Relaxed point defects in BaZrS3 (Pnma)

Each is one defect in a periodic cell, named by the atoms that it adds and removes. Nearby atoms may have rearranged, and its site needn't be the most stable one. Unless it was free, the lattice is the bulk crystal's, which may come from another functional.

One S vacancy (Ba12S35Zr12, charge +2), loosely relaxed in r2SCAN:
59
Lattice="8.7982 3.8997 0 0 11.6991 0 0 -3.8997 14.4431" pbc="T T T"
S 5.889 4.868 0.067
S 5.897 8.773 0.081
S 5.9 12.681 0.079
Zr 1.4 0.971 0.862
Zr 1.41 4.879 0.851
Zr 1.403 8.77 0.856
S 8.573 6.828 1.489
S 8.581 10.728 1.498
S 8.574 14.619 1.484
Ba 4.932 2.925 2.489
Ba 4.943 6.829 2.483
Ba 4.926 10.734 2.497
S 2.448 0.969 3.099
S 2.484 4.893 3.056
S 2.482 8.77 3.059
S 6.915 4.867 4.12
S 6.902 8.798 4.132
S 6.841 12.671 4.163
Ba 0.587 2.974 4.584
Ba 0.541 10.667 4.594
Ba 0.587 6.84 4.663
S 4.182 2.942 5.786
S 4.279 6.83 5.751
S 4.185 10.704 5.782
Zr 5.92 4.892 6.297
Zr 5.93 8.736 6.313
Zr 5.86 0.965 6.374
S 1.584 4.877 7.144
S 1.586 8.784 7.149
S 7.41 6.784 7.239
S 7.358 2.953 7.272
S 7.291 10.733 7.301
Zr 2.933 6.83 8.078
Zr 3.224 3.239 8.172
Zr 3.238 10.413 8.174
S 4.396 0.983 8.598
S 4.724 5.011 8.792
S 4.729 8.629 8.792
Ba 8.236 8.771 9.782
Ba 8.242 12.677 9.772
Ba 8.1 4.869 9.861
S 1.89 -0.938 10.155
S 1.883 2.884 10.156
S 1.921 6.826 10.277
S 6.246 2.892 11.383
S 6.259 6.841 11.412
S 6.273 10.732 11.364
Ba 3.776 0.964 11.926
Ba 3.783 4.868 11.999
Ba 3.79 8.781 11.998
S 0.172 4.872 12.949
S 0.17 -2.92 12.956
S 0.162 0.968 12.951
Zr 7.318 2.917 13.589
Zr 7.331 6.831 13.606
Zr 7.324 10.729 13.569
S 2.842 -0.978 14.384
S 2.843 2.919 14.367
S 2.848 6.833 14.39

One S vacancy (Ba12S35Zr12, charge +1, atomic moments summing to 0.6 μB), loosely relaxed in r2SCAN:
59
Lattice="8.7982 3.8997 0 0 11.6991 0 0 -3.8997 14.4431" pbc="T T T"
S 5.885 4.868 0.071
S 5.892 8.773 0.084
S 5.895 12.68 0.082
Zr 1.406 0.972 0.862
Zr 1.414 4.881 0.851
Zr 1.406 8.77 0.858
S 8.579 6.829 1.493
S 8.586 10.727 1.502
S 8.578 14.619 1.485
Ba 4.942 2.925 2.51
Ba 4.953 6.831 2.5
Ba 4.939 10.731 2.52
S 2.452 0.968 3.095
S 2.485 4.895 3.053
S 2.483 8.768 3.057
S 6.917 4.87 4.127
S 6.911 8.797 4.146
S 6.845 12.671 4.174
Ba 0.587 2.975 4.616
Ba 0.533 10.665 4.624
Ba 0.591 6.844 4.723
S 4.279 6.834 5.733
S 4.185 2.943 5.774
S 4.196 10.697 5.771
Zr 5.908 4.904 6.315
Zr 5.929 8.733 6.339
Zr 5.849 0.962 6.401
S 1.542 4.882 7.115
S 1.549 8.789 7.12
S 7.35 2.957 7.286
S 7.42 6.768 7.257
S 7.293 10.735 7.317
Zr 3.189 3.272 8.137
Zr 2.964 6.83 8.061
Zr 3.209 10.38 8.139
S 4.367 0.985 8.583
S 4.728 5.005 8.79
S 4.743 8.639 8.792
Ba 8.265 12.671 9.746
Ba 8.116 4.87 9.842
Ba 8.253 8.773 9.756
S 1.894 -0.947 10.166
S 1.883 2.89 10.166
S 1.919 6.824 10.277
S 6.257 2.894 11.386
S 6.267 6.838 11.414
S 6.28 10.732 11.365
Ba 3.774 0.965 11.889
Ba 3.778 4.87 11.968
Ba 3.787 8.776 11.968
S 0.166 -2.92 12.961
S 0.156 0.968 12.955
S 0.168 4.872 12.952
Zr 7.316 2.916 13.59
Zr 7.33 6.83 13.606
Zr 7.321 10.726 13.567
S 2.847 -0.979 14.38
S 2.847 2.92 14.363
S 2.852 6.832 14.387

One Ba vacancy (Ba11S36Zr12, charge -2), relaxed in r2SCAN:
59
Lattice="8.7982 3.8997 0 0 11.6991 0 0 -3.8997 14.4431" pbc="T T T"
S 5.948 4.88 0.119
S 5.898 8.76 0.084
S 5.91 12.689 0.084
Zr 1.503 4.852 0.797
Zr 1.468 0.967 0.869
Zr 1.457 8.748 0.858
S 8.629 6.839 1.492
S 8.598 10.72 1.488
S 8.619 14.623 1.5
Ba 4.977 2.942 2.512
Ba 4.97 6.82 2.511
Ba 4.972 10.728 2.496
S 2.509 0.965 3.096
S 2.501 4.885 3.062
S 2.505 8.783 3.085
S 6.878 12.672 4.144
S 6.908 4.885 4.162
S 6.891 8.778 4.15
Ba 0.564 -0.985 4.685
Ba 0.587 2.942 4.673
Ba 0.573 6.833 4.67
S 4.206 2.941 5.717
S 4.219 6.823 5.735
S 4.206 10.714 5.715
Zr 5.813 0.97 6.36
Zr 5.84 4.866 6.359
Zr 5.832 8.776 6.355
S 1.489 0.978 7.09
S 1.509 4.896 7.115
S 1.511 8.755 7.117
S 7.27 2.92 7.293
S 7.275 6.832 7.297
S 7.27 10.725 7.287
Zr 2.927 2.898 8.106
Zr 2.933 6.825 8.09
Zr 2.925 10.758 8.104
S 4.565 0.974 8.67
S 4.571 4.856 8.692
S 4.566 8.795 8.692
Ba 8.212 4.88 9.764
Ba 8.224 8.769 9.761
Ba 8.235 12.667 9.753
S 1.83 -0.945 10.23
S 1.834 2.901 10.234
S 1.951 6.815 10.312
S 6.39 2.896 11.363
S 6.243 6.831 11.397
S 6.39 10.744 11.368
Ba 3.843 4.656 11.911
Ba 3.834 8.986 11.908
S 0.218 -2.923 12.974
S 0.167 0.991 12.976
S 0.184 4.859 12.979
Zr 7.344 2.904 13.572
Zr 7.347 6.817 13.578
Zr 7.335 10.764 13.58
S 2.882 6.821 14.348
S 2.89 -0.992 14.417
S 2.885 2.941 14.421

One Zr vacancy (Ba12S36Zr11, charge -4), relaxed in r2SCAN:
59
Lattice="8.7982 3.8997 0 0 11.6991 0 0 -3.8997 14.4431" pbc="T T T"
S 5.913 8.76 0.016
S 6.004 4.902 0.106
S 5.852 12.64 0.059
Zr 1.482 4.81 0.796
Zr 1.443 8.838 0.798
S 8.598 10.712 1.441
S 8.535 7.031 1.502
S 8.496 14.412 1.499
Ba 5.02 6.852 2.432
Ba 4.865 2.881 2.457
Ba 4.795 10.759 2.468
S 2.539 4.937 3.066
S 2.503 8.716 3.072
S 2.603 0.988 3.238
S 6.885 4.869 4.143
S 6.85 8.804 4.178
S 6.867 12.655 4.177
Ba 0.678 2.891 4.525
Ba 0.667 10.771 4.526
Ba 0.545 6.823 4.611
S 4.235 6.819 5.746
S 4.242 2.944 5.766
S 4.225 10.709 5.787
Zr 5.855 0.973 6.362
Zr 5.876 4.872 6.352
Zr 5.84 8.767 6.377
S 1.506 0.973 7.143
S 1.501 4.874 7.104
S 1.501 8.774 7.115
S 7.299 2.923 7.316
S 7.301 6.826 7.319
S 7.29 10.723 7.332
Zr 2.926 2.934 8.06
Zr 2.928 6.834 8.079
Zr 2.927 10.72 8.089
S 4.563 0.978 8.705
S 4.567 4.882 8.693
S 4.551 8.759 8.728
Ba 8.193 4.878 9.794
Ba 8.149 8.77 9.812
Ba 8.163 12.652 9.842
S 1.883 -0.971 10.284
S 1.886 2.93 10.259
S 1.874 6.8 10.263
S 6.354 2.94 11.407
S 6.251 6.836 11.367
S 6.266 10.677 11.442
Ba 3.865 4.84 11.946
Ba 3.903 1.004 11.957
Ba 3.643 8.766 12.187
S 0.221 -2.956 12.917
S 0.194 1.017 12.911
S 0.155 4.84 12.92
Zr 7.293 6.81 13.645
Zr 7.551 2.864 13.661
Zr 7.494 10.778 13.67
S 2.97 -0.756 14.291
S 2.887 2.926 14.335
S 2.91 6.605 14.283

One Zr vacancy (Ba12S36Zr11, charge -3, atomic moments summing to 0.6 μB), relaxed in r2SCAN:
59
Lattice="8.7982 3.8997 0 0 11.6991 0 0 -3.8997 14.4431" pbc="T T T"
S 5.956 8.755 0.042
S 6.016 4.899 0.103
S 5.894 12.644 0.064
Zr 1.507 4.812 0.82
Zr 1.452 8.847 0.828
S 8.566 6.998 1.524
S 8.608 10.715 1.468
S 8.512 14.438 1.516
Ba 4.965 2.925 2.416
Ba 4.992 6.844 2.433
Ba 4.906 10.718 2.418
S 2.545 4.906 3.086
S 2.51 8.757 3.087
S 2.558 0.994 3.177
S 6.876 4.878 4.148
S 6.848 8.804 4.168
S 6.854 12.647 4.167
Ba 0.569 -0.978 4.585
Ba 0.576 2.947 4.581
Ba 0.574 6.826 4.614
S 4.208 2.918 5.72
S 4.211 6.822 5.736
S 4.191 10.734 5.735
Zr 5.835 4.871 6.345
Zr 5.836 0.967 6.359
Zr 5.815 8.769 6.361
S 1.49 0.975 7.112
S 1.491 4.879 7.114
S 1.485 8.768 7.127
S 7.267 2.925 7.295
S 7.265 6.826 7.294
S 7.259 10.72 7.312
Zr 2.912 2.932 8.058
Zr 2.923 6.836 8.082
Zr 2.915 10.726 8.08
S 4.549 0.976 8.696
S 4.554 4.864 8.683
S 4.542 8.779 8.707
Ba 8.175 4.874 9.796
Ba 8.149 8.769 9.811
Ba 8.157 12.653 9.837
S 1.878 -0.967 10.269
S 1.881 2.922 10.251
S 1.886 6.8 10.27
S 6.351 2.936 11.42
S 6.265 6.828 11.395
S 6.275 10.681 11.443
Ba 3.902 0.999 11.964
Ba 3.87 4.836 11.97
Ba 3.667 8.764 12.184
S 0.232 -2.953 12.91
S 0.22 1.007 12.923
S 0.186 4.843 12.927
Zr 7.349 6.814 13.646
Zr 7.565 2.858 13.654
Zr 7.506 10.78 13.656
S 2.99 -0.758 14.315
S 2.943 6.608 14.319
S 2.897 2.929 14.354

One interstitial S atom (Ba12S37Zr12, charge -2), loosely relaxed in r2SCAN:
61
Lattice="8.7982 3.8997 0 0 11.6991 0 0 -3.8997 14.4431" pbc="T T T"
S 5.951 4.871 0.136
S 5.959 12.675 0.125
Zr 1.656 0.947 0.743
Zr 1.636 8.812 0.724
Zr 1.181 4.869 0.935
S 7.451 8.751 1.228
S 8.741 14.62 1.445
S 8.76 11.086 1.529
S 8.784 6.444 1.552
Ba 4.97 2.944 2.476
Ba 4.938 6.845 2.484
Ba 5.069 10.69 2.523
S 2.651 0.924 3.033
S 2.619 8.824 3.027
S 2.46 4.88 3.072
S 6.898 4.878 4.145
S 6.918 12.7 4.169
S 6.976 8.768 4.299
Ba 0.639 10.737 4.585
Ba 0.633 2.884 4.656
Ba 0.627 6.874 4.658
S 4.222 2.922 5.714
S 4.225 6.843 5.723
S 4.246 10.722 5.75
Zr 5.865 4.871 6.343
Zr 5.866 0.97 6.367
Zr 5.859 8.776 6.423
S 1.5 0.95 7.097
S 1.484 4.879 7.097
S 1.507 8.806 7.099
S 7.283 2.937 7.296
S 7.278 6.799 7.335
S 7.287 10.749 7.346
Zr 2.915 2.907 8.026
Zr 2.908 6.841 8.028
Zr 2.941 10.74 8.088
S 4.538 4.871 8.642
S 4.563 0.998 8.692
S 4.556 8.764 8.717
Ba 8.185 1.007 9.812
Ba 8.128 4.851 9.828
Ba 8.181 8.766 9.809
S 1.836 2.854 10.202
S 1.854 6.888 10.215
S 1.921 -0.965 10.281
S 6.319 2.89 11.423
S 6.334 6.834 11.409
S 6.324 10.748 11.41
Ba 3.676 4.853 11.651
Ba 3.937 8.789 11.905
Ba 3.863 0.998 12.005
S 0.247 0.96 12.929
S 0.209 4.867 12.943
S 0.205 -2.91 12.964
Zr 7.478 10.732 13.612
Zr 7.299 3.06 13.804
Zr 7.286 6.659 13.8
S 5.451 4.851 13.955
S 3.001 6.833 14.204
S 2.932 -0.947 14.342
S 2.864 2.852 14.358

One interstitial S atom (Ba12S37Zr12, charge -1, atomic moments summing to 0.6 μB), relaxed in r2SCAN:
61
Lattice="8.7982 3.8997 0 0 11.6991 0 0 -3.8997 14.4431" pbc="T T T"
S 5.954 4.875 0.128
S 5.954 12.668 0.122
Zr 1.647 0.951 0.772
Zr 1.624 8.817 0.762
Zr 1.185 4.876 0.914
S 7.227 8.762 1.127
S 8.776 6.499 1.549
S 8.759 11.034 1.536
S 8.731 14.619 1.452
Ba 4.969 2.947 2.492
Ba 4.916 6.809 2.534
Ba 5.051 10.727 2.58
S 2.632 0.934 3.045
S 2.614 8.826 3.039
S 2.44 4.875 3.056
S 6.904 4.876 4.146
S 6.923 12.706 4.168
S 6.978 8.765 4.271
Ba 0.625 -0.962 4.616
Ba 0.63 2.888 4.679
Ba 0.625 6.871 4.681
S 4.224 2.926 5.717
S 4.227 6.84 5.728
S 4.247 10.722 5.752
Zr 5.87 4.868 6.345
Zr 5.869 0.972 6.367
Zr 5.869 8.773 6.412
S 1.511 0.955 7.114
S 1.5 4.879 7.112
S 1.517 8.801 7.115
S 7.292 2.936 7.294
S 7.289 6.803 7.327
S 7.295 10.746 7.335
Zr 2.934 2.911 8.035
Zr 2.925 6.842 8.038
Zr 2.951 10.741 8.093
S 4.579 0.994 8.699
S 4.56 4.872 8.658
S 4.575 8.768 8.718
Ba 8.206 1 9.786
Ba 8.162 4.85 9.792
Ba 8.194 8.77 9.784
S 1.85 2.865 10.217
S 1.868 6.876 10.234
S 1.922 -0.966 10.287
S 6.325 2.884 11.399
S 6.33 6.839 11.394
S 6.329 10.743 11.416
Ba 3.685 4.852 11.66
Ba 3.912 8.793 11.899
Ba 3.851 0.991 11.986
S 0.231 0.965 12.929
S 0.201 4.853 12.945
S 0.209 -2.916 12.959
Zr 7.461 10.726 13.61
Zr 7.332 2.975 13.719
Zr 7.317 6.746 13.722
S 5.53 4.831 13.994
S 2.996 6.823 14.224
S 2.917 -0.939 14.346
S 2.868 2.863 14.356

One interstitial Ba atom (Ba13S36Zr12, charge +2), loosely relaxed in r2SCAN:
61
Lattice="8.7982 3.8997 0 0 11.6991 0 0 -3.8997 14.4431" pbc="T T T"
S 5.903 4.784 0.211
S 0.758 6.766 0.168
S 6.13 12.501 0.227
S 6.152 9.049 0.273
Zr 1.621 9.024 0.581
Zr 1.524 4.477 0.654
Zr 1.323 0.933 0.844
S 8.581 6.817 1.492
S 8.663 14.547 1.47
Ba 7.871 10.752 2.386
Ba 4.892 2.909 2.604
Ba 4.857 6.817 2.592
Ba 4.436 10.667 2.751
S 2.174 5.004 2.965
S 2.126 8.608 2.986
S 2.322 1.029 3.107
S 6.825 4.881 4.178
S 6.792 8.753 4.24
S 6.781 12.705 4.253
Ba 0.484 -0.963 4.781
Ba 0.508 2.954 4.768
Ba 0.789 6.837 5.272
S 4.124 2.941 5.779
S 4.12 6.84 5.79
S 4.117 10.717 5.825
Zr 5.785 4.858 6.382
Zr 5.723 0.997 6.48
Zr 5.766 8.764 6.48
S 1.483 0.984 7.206
S 7.216 2.922 7.315
S 1.508 4.838 7.302
S 7.22 6.828 7.311
S 1.479 8.825 7.325
S 7.194 10.747 7.365
Zr 2.913 2.904 8.19
Zr 3.019 6.825 8.227
Zr 2.895 10.763 8.182
S 4.582 4.86 8.747
S 4.563 0.983 8.792
S 4.579 8.797 8.773
Ba 8.223 4.827 9.71
Ba 8.231 8.827 9.72
Ba 8.185 0.985 9.831
S 1.905 6.874 10.349
S 1.898 -0.993 10.373
S 1.857 2.927 10.37
S 6.333 6.837 11.179
S 6.223 2.928 11.39
S 6.237 10.73 11.414
Ba 3.88 4.928 11.865
Ba 3.881 8.78 11.879
Ba 3.813 0.996 11.963
S 0.135 0.634 12.829
S 0.218 5.153 12.794
S 0.083 -2.893 13.009
Zr 7.431 6.828 13.302
Zr 7.142 2.908 13.626
Zr 7.301 10.733 13.593
S 3.522 3.124 14.273
S 3.034 6.996 14.331
S 3.029 -1.185 14.365

One interstitial Ba atom (Ba13S36Zr12, charge +3, atomic moments summing to 0.6 μB), relaxed in r2SCAN:
61
Lattice="8.7982 3.8997 0 0 11.6991 0 0 -3.8997 14.4431" pbc="T T T"
S 5.805 4.925 0.109
S 1.025 6.848 0.225
S 6.114 8.986 0.166
S 6.206 12.453 0.214
Zr 1.533 4.396 0.709
Zr 1.353 9.322 0.703
Zr 1.366 1.026 0.88
S 8.524 6.827 1.519
S 8.461 14.759 1.543
Ba 7.895 10.632 2.324
Ba 4.95 2.904 2.617
Ba 4.881 6.828 2.605
Ba 4.439 10.673 2.765
S 2.223 4.988 2.982
S 2.09 8.642 2.962
S 2.344 1.045 3.136
S 6.817 4.902 4.184
S 6.791 8.756 4.24
S 6.823 12.62 4.222
Ba 0.472 -0.958 4.793
Ba 0.514 2.953 4.786
Ba 0.793 6.84 5.26
S 4.141 2.929 5.773
S 4.121 6.839 5.789
S 4.124 10.704 5.824
Zr 5.781 4.857 6.391
Zr 5.743 0.981 6.455
Zr 5.767 8.758 6.495
S 1.5 0.979 7.207
S 7.219 2.911 7.302
S 1.531 4.833 7.296
S 7.225 6.823 7.316
S 1.492 8.811 7.323
S 7.202 10.734 7.358
Zr 2.934 2.9 8.176
Zr 3.028 6.818 8.231
Zr 2.905 10.749 8.166
S 4.584 0.969 8.772
S 4.596 4.858 8.771
S 4.591 8.785 8.791
Ba 8.238 4.817 9.681
Ba 8.255 8.819 9.702
Ba 8.179 12.674 9.801
S 1.889 -1.026 10.357
S 1.869 2.925 10.366
S 1.908 6.856 10.36
S 6.366 6.823 11.222
S 6.217 2.947 11.404
S 6.242 10.698 11.406
Ba 3.806 0.921 11.853
Ba 3.833 4.914 11.902
Ba 3.864 8.745 11.899
S 0.241 0.708 12.835
S 0.214 5.18 12.833
S 0.119 -2.914 12.99
Zr 7.53 6.819 13.263
Zr 7.281 2.905 13.567
Zr 7.244 10.803 13.588
S 3.071 2.852 14.257
S 3.092 -1.18 14.377
S 3 6.994 14.399

One interstitial Zr atom (Ba12S36Zr13, charge +4), loosely relaxed in r2SCAN:
61
Lattice="8.7982 3.8997 0 0 11.6991 0 0 -3.8997 14.4431" pbc="T T T"
S 5.912 4.846 0.062
S 5.929 12.703 0.06
S 5.79 8.778 0.228
Zr 1.873 4.828 0.626
Zr 1.539 0.853 0.808
Zr 1.536 8.91 0.817
S 8.661 14.628 1.441
S 8.671 6.648 1.488
S 8.671 10.912 1.502
Zr 7.635 8.784 1.716
Ba 5.061 2.926 2.583
Ba 4.752 6.725 2.641
Ba 4.781 10.845 2.631
S 2.451 1.042 3.024
S 2.349 4.819 2.986
S 2.466 8.791 3.033
S 6.887 8.776 4.014
S 6.894 4.925 4.128
S 6.915 12.642 4.131
Ba 0.535 -0.958 4.713
Ba 0.614 2.889 4.817
Ba 0.636 6.873 4.804
S 4.198 2.926 5.699
S 4.19 6.841 5.717
S 4.198 10.712 5.722
Zr 5.841 0.978 6.325
Zr 5.835 4.853 6.329
Zr 5.748 8.775 6.505
S 1.531 0.976 7.146
S 1.538 4.864 7.145
S 7.262 6.853 7.245
S 1.536 8.784 7.154
S 7.279 10.69 7.224
S 7.273 2.932 7.25
Zr 3 2.922 8.085
Zr 2.94 6.79 8.068
Zr 2.922 10.763 8.066
S 4.623 0.967 8.673
S 4.61 4.877 8.689
S 4.608 8.775 8.705
Ba 8.243 12.672 9.642
Ba 8.252 4.873 9.663
Ba 8.271 8.764 9.666
S 1.904 -0.961 10.287
S 1.91 2.891 10.275
S 1.903 6.835 10.269
S 6.359 10.707 11.331
S 6.332 2.968 11.359
S 6.325 6.789 11.364
Ba 3.918 0.962 11.75
Ba 3.794 4.869 11.781
Ba 3.858 8.772 11.801
S 0.236 -2.965 12.896
S 0.248 4.913 12.902
S 0.016 0.97 13.289
Zr 7.382 2.674 13.465
Zr 7.385 7.074 13.466
Zr 7.347 10.722 13.523
S 2.995 -1.059 14.273
S 2.963 2.966 14.287
S 2.986 6.832 14.317

One interstitial Zr atom (Ba12S36Zr13, charge +3, atomic moments summing to 0.6 μB), loosely relaxed in r2SCAN:
61
Lattice="8.7982 3.8997 0 0 11.6991 0 0 -3.8997 14.4431" pbc="T T T"
S 5.927 12.702 0.049
S 5.907 4.845 0.056
S 5.862 8.774 0.221
Zr 1.767 4.839 0.657
Zr 1.541 0.88 0.799
Zr 1.536 8.896 0.806
S 8.667 14.626 1.424
S 8.658 6.577 1.474
S 8.655 10.975 1.485
Zr 7.739 8.777 1.742
Ba 5.013 2.928 2.559
Ba 4.756 6.744 2.6
Ba 4.81 10.822 2.6
S 2.466 1.016 3.032
S 2.338 4.838 3.022
S 2.475 8.8 3.037
S 6.878 4.915 4.134
S 6.93 8.773 4.053
S 6.9 12.655 4.136
Ba 0.533 -0.959 4.693
Ba 0.627 2.878 4.811
Ba 0.643 6.884 4.797
S 4.198 2.927 5.705
S 4.2 6.845 5.714
S 4.207 10.709 5.722
Zr 5.836 0.98 6.329
Zr 5.833 4.855 6.334
Zr 5.766 8.774 6.489
S 1.538 4.868 7.149
S 1.53 0.972 7.153
S 1.536 8.787 7.155
S 7.279 10.7 7.236
S 7.275 2.932 7.253
S 7.264 6.844 7.258
Zr 2.998 2.923 8.09
Zr 2.946 6.795 8.068
Zr 2.929 10.758 8.068
S 4.614 0.966 8.686
S 4.604 4.879 8.695
S 4.609 8.775 8.701
Ba 8.246 4.869 9.686
Ba 8.264 8.768 9.673
Ba 8.239 12.669 9.653
S 1.9 -0.968 10.279
S 1.907 2.896 10.274
S 1.909 6.834 10.264
S 6.314 2.945 11.345
S 6.35 10.71 11.33
S 6.313 6.805 11.354
Ba 3.884 0.954 11.815
Ba 3.805 4.867 11.813
Ba 3.852 8.782 11.826
S 0.225 -2.959 12.888
S 0.23 4.909 12.894
S 0.03 0.967 13.196
Zr 7.373 2.694 13.464
Zr 7.382 7.044 13.469
Zr 7.341 10.726 13.53
S 2.993 -1.061 14.285
S 2.972 2.976 14.287
S 3.001 6.828 14.295

S in place of one Ba atom (Ba11S37Zr12, charge +2), relaxed in r2SCAN:
60
Lattice="8.7982 3.8997 0 0 11.6991 0 0 -3.8997 14.4431" pbc="T T T"
S 5.79 4.873 0.066
S 5.814 8.736 0.053
S 5.832 12.707 0.05
Zr 1.465 0.971 0.84
Zr 1.437 4.894 0.754
Zr 1.379 8.704 0.832
S 8.533 10.706 1.447
S 8.54 6.819 1.553
S 8.533 14.634 1.565
Ba 4.931 10.724 2.504
Ba 4.869 2.931 2.571
Ba 4.878 6.82 2.559
S 2.414 4.854 3.012
S 2.429 8.796 3.037
S 2.446 0.969 3.072
S 6.861 8.778 4.149
S 6.943 12.683 4.108
S 6.869 4.865 4.161
Ba 0.611 -0.95 4.733
Ba 0.552 2.924 4.724
Ba 0.589 6.808 4.657
S 4.235 6.819 5.761
S 4.283 10.805 5.836
S 4.275 2.849 5.855
Zr 6.015 0.978 6.288
Zr 5.862 4.862 6.36
Zr 5.861 8.779 6.353
S 1.582 8.744 7.133
S 1.641 0.975 7.195
S 1.529 4.918 7.157
S 7.352 2.923 7.311
S 7.305 6.822 7.296
S 7.346 10.729 7.298
Zr 2.853 3.058 8.129
Zr 3.061 6.816 8.129
Zr 2.911 10.615 8.12
S 4.615 4.846 8.751
S 4.631 8.789 8.752
S 4.648 0.991 8.924
Ba 8.277 4.885 9.697
Ba 8.223 8.755 9.705
Ba 8.47 12.667 9.655
S 1.916 -0.911 10.291
S 1.841 2.906 10.288
S 1.937 6.798 10.292
S 5.045 0.978 10.998
S 6.193 2.681 11.286
S 6.182 10.967 11.297
S 6.224 6.818 11.358
Ba 3.714 4.757 11.939
Ba 3.719 8.877 11.953
S 0.01 0.886 12.913
S 0.034 4.951 12.923
S 0.096 -2.928 12.972
Zr 7.267 6.805 13.546
Zr 7.358 2.88 13.859
Zr 7.35 10.778 13.871
S 2.799 -0.999 14.401
S 2.783 2.934 14.35
S 2.796 6.816 14.359

S in place of one Ba atom (Ba11S37Zr12, charge +4), loosely relaxed in r2SCAN:
60
Lattice="8.7982 3.8997 0 0 11.6991 0 0 -3.8997 14.4431" pbc="T T T"
S 5.883 8.746 0.027
Zr 1.522 0.983 0.817
Zr 1.509 4.936 0.849
Zr 1.487 8.683 0.9
S 8.596 10.724 1.436
S 8.57 6.812 1.525
S 8.564 14.642 1.489
Ba 4.905 2.887 2.523
Ba 4.975 10.739 2.487
Ba 4.904 6.854 2.576
S 2.444 0.962 3.042
S 2.456 4.867 3.062
S 2.459 8.797 3.082
S 6.812 4.876 4.11
S 6.905 12.663 4.087
S 6.842 8.782 4.159
Ba 0.529 -0.97 4.701
Ba 0.534 2.931 4.716
Ba 0.56 6.816 4.745
S 4.181 2.894 5.677
S 4.197 10.741 5.674
S 4.134 6.832 5.776
Zr 5.874 0.964 6.287
Zr 5.777 4.874 6.296
Zr 5.804 8.767 6.34
S 1.521 0.969 7.062
S 7.265 2.944 7.226
S 1.518 4.797 7.287
S 7.22 6.812 7.263
S 1.534 8.834 7.256
S 7.285 10.705 7.283
Zr 3.041 2.829 7.942
Zr 3.06 10.82 7.932
Zr 2.952 6.835 8.147
S 4.723 0.97 8.613
S 4.554 4.801 8.766
S 4.558 8.839 8.776
Ba 7.886 4.873 9.612
Ba 8.119 8.734 9.624
Ba 8.218 12.7 9.594
S 2.058 -0.086 10.283
S 2.057 2.007 10.288
S 1.791 6.82 10.301
S 6.161 6.845 11.37
S 6.065 11.011 11.549
S 6.032 2.632 11.581
Ba 3.634 4.753 11.917
Ba 3.631 8.92 11.922
S 5.16 0.956 12.413
S 0.214 4.785 12.834
S 0.155 -2.878 12.895
S 0.142 1.025 12.882
Zr 7.242 6.803 13.554
Zr 7.656 10.539 13.697
Zr 7.602 3.11 13.752
S 2.852 6.81 14.347
S 2.871 -0.954 14.399
S 5.912 0.952 14.358
S 2.91 2.922 14.396
S 5.931 8.834 14.431

S in place of one Ba atom (Ba11S37Zr12, charge -2), loosely relaxed in r2SCAN:
60
Lattice="8.7982 3.8997 0 0 11.6991 0 0 -3.8997 14.4431" pbc="T T T"
S 5.913 8.771 0.129
S 5.92 12.662 0.137
S 5.937 4.878 0.159
Zr 1.528 4.863 0.803
Zr 1.452 0.978 0.896
Zr 1.457 8.753 0.875
S 8.644 6.845 1.524
S 8.637 10.707 1.516
S 8.63 14.617 1.55
Ba 4.993 2.948 2.532
Ba 4.989 6.833 2.546
Ba 4.979 10.733 2.532
S 2.519 0.98 3.106
S 2.518 4.888 3.065
S 2.521 8.787 3.09
S 6.931 12.696 4.123
S 6.939 4.899 4.184
S 6.896 8.79 4.184
Ba 0.612 2.948 4.713
Ba 0.603 6.843 4.691
Ba 0.636 -0.962 4.755
S 4.227 2.98 5.698
S 4.241 6.839 5.753
S 4.2 10.752 5.8
Zr 5.832 1.015 6.307
Zr 5.878 4.895 6.385
Zr 5.833 8.776 6.382
S 1.524 4.925 7.119
S 1.529 8.769 7.137
S 1.559 0.993 7.22
S 7.284 10.727 7.248
S 7.327 2.957 7.265
S 7.306 6.848 7.322
Zr 2.982 3.033 8.102
Zr 2.904 6.906 8.111
Zr 3.057 -0.835 8.243
S 4.723 1.149 8.622
S 4.606 4.92 8.713
S 4.601 8.799 8.753
Ba 7.797 0.867 9.74
Ba 8.306 4.863 9.814
Ba 8.213 8.778 9.772
S 1.516 -1.501 10.099
S 1.85 3.049 10.212
S 1.903 6.782 10.312
S 2.836 -0.067 10.671
S 6.353 2.954 11.424
S 6.296 6.81 11.429
S 6.321 10.649 11.479
Ba 3.83 4.704 11.945
Ba 3.816 8.881 11.97
S 0.182 -2.935 12.995
S 0.169 0.972 12.994
S 0.183 4.866 13.005
Zr 7.335 2.899 13.622
Zr 7.365 6.818 13.618
Zr 7.342 10.753 13.653
S 2.894 -1.014 14.44
S 2.901 2.945 14.433
S 2.885 6.823 14.385
